Relaxed structures from a DFT study of cyclo[C(C)CHCHCHCH] adsorbed on Rh(111)

They can include metastable forms and reference structures, such as a clean host or a free molecule. Learned potentials proposed many of the starting structures, and made any amorphous part.

A slab (C6H4Rh64), relaxed in rev-vdW-DF2 with the first 32 atoms held:
74
Lattice="10.7803 0 0 -5.3901 9.336 0 0 0 22.5" pbc="T T F"
Rh 0 1.556 6
Rh 2.695 1.556 6
Rh 5.39 1.556 6
Rh 8.085 1.556 6
Rh -1.347 3.89 6
Rh 1.347 3.89 6
Rh 4.043 3.89 6
Rh 6.738 3.89 6
Rh -2.695 6.224 6
Rh 0 6.224 6
Rh 2.695 6.224 6
Rh 5.39 6.224 6
Rh -4.043 8.558 6
Rh -1.348 8.558 6
Rh 1.348 8.558 6
Rh 4.043 8.558 6
Rh 1.347 0.778 8.2
Rh 4.043 0.778 8.2
Rh 6.738 0.778 8.2
Rh 9.433 0.778 8.2
Rh 0 3.112 8.2
Rh 2.695 3.112 8.2
Rh 5.39 3.112 8.2
Rh 8.085 3.112 8.2
Rh -1.347 5.446 8.2
Rh 1.347 5.446 8.2
Rh 4.043 5.446 8.2
Rh 6.738 5.446 8.2
Rh -2.695 7.78 8.2
Rh 0 7.78 8.2
Rh 2.695 7.78 8.2
Rh 5.39 7.78 8.2
Rh 4.032 2.328 10.349
Rh 2.697 0 10.379
Rh 5.387 0.005 10.36
Rh 8.089 0.009 10.365
Rh 1.337 2.318 10.362
Rh 6.744 2.32 10.383
Rh 9.421 2.326 10.369
Rh -0.013 4.67 10.354
Rh 2.69 4.676 10.364
Rh 5.385 4.673 10.366
Rh 8.079 4.674 10.364
Rh -4.047 7.009 10.364
Rh -1.345 7.024 10.385
Rh 1.349 7.008 10.361
Rh 4.04 7.026 10.387
Rh 5.371 9.325 10.398
Rh 0.007 1.568 12.522
Rh 2.649 1.583 12.526
Rh -1.366 3.893 12.521
Rh 1.33 3.885 12.524
Rh 4.028 3.897 12.536
Rh 6.726 3.925 12.531
Rh -2.692 6.242 12.539
Rh -0.018 6.167 12.514
Rh 2.702 6.167 12.514
Rh 5.407 6.226 12.532
Rh -4.024 8.552 12.55
Rh 8.069 1.582 12.612
Rh 5.356 1.654 12.583
Rh 1.384 8.485 12.557
Rh -1.353 8.567 12.704
Rh 4.061 8.555 12.753
C 5.436 0.138 13.808
C 1.287 9.276 14.535
C 7.771 0.967 14.615
C 1.892 7.961 14.662
C 9.015 0.204 14.778
C 3.343 8.134 14.798
H 1.354 7.061 14.964
H 9.924 0.646 15.185
H 7.609 1.901 15.164
H 3.987 7.382 15.254

A slab (C6H4Rh64), relaxed in rev-vdW-DF2 with the first 32 atoms held:
74
Lattice="10.7803 0 0 -5.3901 9.336 0 0 0 22.5" pbc="T T F"
Rh 0 1.556 6
Rh 2.695 1.556 6
Rh 5.39 1.556 6
Rh 8.085 1.556 6
Rh -1.347 3.89 6
Rh 1.347 3.89 6
Rh 4.043 3.89 6
Rh 6.738 3.89 6
Rh -2.695 6.224 6
Rh 0 6.224 6
Rh 2.695 6.224 6
Rh 5.39 6.224 6
Rh -4.043 8.558 6
Rh -1.348 8.558 6
Rh 1.348 8.558 6
Rh 4.043 8.558 6
Rh 1.347 0.778 8.2
Rh 4.043 0.778 8.2
Rh 6.738 0.778 8.2
Rh 9.433 0.778 8.2
Rh 0 3.112 8.2
Rh 2.695 3.112 8.2
Rh 5.39 3.112 8.2
Rh 8.085 3.112 8.2
Rh -1.347 5.446 8.2
Rh 1.347 5.446 8.2
Rh 4.043 5.446 8.2
Rh 6.738 5.446 8.2
Rh -2.695 7.78 8.2
Rh 0 7.78 8.2
Rh 2.695 7.78 8.2
Rh 5.39 7.78 8.2
Rh -0.003 0.005 10.361
Rh 2.703 0.003 10.356
Rh 5.389 0.009 10.374
Rh 8.078 0.001 10.362
Rh 4.032 2.337 10.358
Rh 6.717 2.331 10.374
Rh 9.429 2.337 10.366
Rh 1.353 2.356 10.384
Rh 0.014 4.663 10.378
Rh 2.679 4.672 10.372
Rh 5.372 4.661 10.378
Rh 8.083 4.665 10.357
Rh -1.333 7.004 10.363
Rh 1.356 6.999 10.385
Rh 4.026 6.995 10.379
Rh 6.725 7.002 10.358
Rh -0.032 1.542 12.525
Rh 8.071 1.56 12.539
Rh -1.367 3.888 12.528
Rh 6.781 3.91 12.52
Rh -2.7 6.23 12.523
Rh -0.036 6.246 12.523
Rh 5.427 6.259 12.514
Rh -1.353 8.524 12.524
Rh -4.052 8.558 12.53
Rh 1.34 8.582 12.545
Rh 4.034 8.575 12.527
Rh 2.635 1.491 12.568
Rh 4.054 3.958 12.587
Rh 5.415 1.55 12.679
Rh 1.287 3.916 12.707
Rh 2.699 6.261 12.651
C 3.974 2.266 13.802
C 3.368 3.328 14.571
C 1.888 3.425 14.71
C 3.912 4.677 14.66
C 2.781 5.623 14.712
C 1.556 4.813 14.777
H 4.92 4.919 14.998
H 1.292 2.6 15.104
H 0.615 5.205 15.166
H 2.856 6.558 15.275

A slab (C6H4Rh64), relaxed in rev-vdW-DF2 with the first 32 atoms held:
74
Lattice="10.7803 0 0 -5.3901 9.336 0 0 0 22.5" pbc="T T F"
Rh 0 1.556 6
Rh 2.695 1.556 6
Rh 5.39 1.556 6
Rh 8.085 1.556 6
Rh -1.347 3.89 6
Rh 1.347 3.89 6
Rh 4.043 3.89 6
Rh 6.738 3.89 6
Rh -2.695 6.224 6
Rh 0 6.224 6
Rh 2.695 6.224 6
Rh 5.39 6.224 6
Rh -4.043 8.558 6
Rh -1.348 8.558 6
Rh 1.348 8.558 6
Rh 4.043 8.558 6
Rh 1.347 0.778 8.2
Rh 4.043 0.778 8.2
Rh 6.738 0.778 8.2
Rh 9.433 0.778 8.2
Rh 0 3.112 8.2
Rh 2.695 3.112 8.2
Rh 5.39 3.112 8.2
Rh 8.085 3.112 8.2
Rh -1.347 5.446 8.2
Rh 1.347 5.446 8.2
Rh 4.043 5.446 8.2
Rh 6.738 5.446 8.2
Rh -2.695 7.78 8.2
Rh 0 7.78 8.2
Rh 2.695 7.78 8.2
Rh 5.39 7.78 8.2
Rh 2.689 0.012 10.342
Rh 5.383 0.007 10.368
Rh 8.077 0.009 10.375
Rh 10.773 0.009 10.361
Rh 1.346 2.341 10.366
Rh 4.061 2.322 10.388
Rh 6.738 2.318 10.393
Rh 9.421 2.337 10.38
Rh -0.007 4.679 10.378
Rh 2.688 4.669 10.36
Rh 5.387 4.662 10.358
Rh 8.08 4.663 10.366
Rh -4.043 7.003 10.361
Rh -1.346 7.01 10.368
Rh 1.336 7.012 10.381
Rh 4.032 7.008 10.359
Rh 0.007 1.565 12.528
Rh 2.67 1.556 12.518
Rh -1.347 3.911 12.528
Rh 1.338 3.905 12.535
Rh 4.022 3.9 12.527
Rh 6.733 3.919 12.524
Rh -2.746 6.203 12.533
Rh 2.731 6.19 12.528
Rh 5.382 6.225 12.522
Rh 4.086 8.546 12.516
Rh -4.046 8.562 12.524
Rh 8.112 1.564 12.639
Rh -1.427 8.524 12.59
Rh 1.406 8.579 12.611
Rh 5.358 1.611 12.711
Rh 0.003 6.2 12.704
C -0.097 7.792 13.853
C 0.535 8.855 14.589
C 5.269 0.85 14.718
C 7.617 1.177 14.71
C 1.975 9.06 14.676
C 6.303 1.832 14.776
H 2.692 8.312 15.015
H 4.261 0.957 15.122
H 6.173 2.846 15.154
H 8.471 1.591 15.254
